Relaxed crystal structures

Li3Al4O7(OH) (P1), no spin, relaxed in r2SCAN:
{"group": "P1", "cell": {"a": 5.174, "b": 5.24, "c": 6.192, "alpha": 89.66, "beta": 90.15, "gamma": 90.41}, "sites": [["Al", "1a", 0.1759, 0.1759, 0], ["Al", "1a", 0.8403, 0.8351, 0.4885], ["Al", "1a", 0.3362, 0.6828, 0.2422], ["Al", "1a", 0.6963, 0.3335, 0.732], ["Li", "1a", 0.8205, 0.8163, -0.0101], ["Li", "1a", 0.6923, 0.3231, 0.2412], ["Li", "1a", 0.3307, 0.7107, 0.7386], ["H", "1a", 0.2661, 0.2258, 0.6144], ["O", "1a", 0.3398, 0.2846, 0.7506], ["O", "1a", 0.6759, 0.7188, 0.2603], ["O", "1a", 0.2151, 0.8455, 0.0116], ["O", "1a", 0.7888, 0.1646, 0.5091], ["O", "1a", 0.1728, 0.7782, 0.4738], ["O", "1a", 0.8419, 0.2138, 0.9655], ["O", "1a", 0.3194, 0.3541, 0.196], ["O", "1a", 0.7116, 0.6674, 0.7174]]}
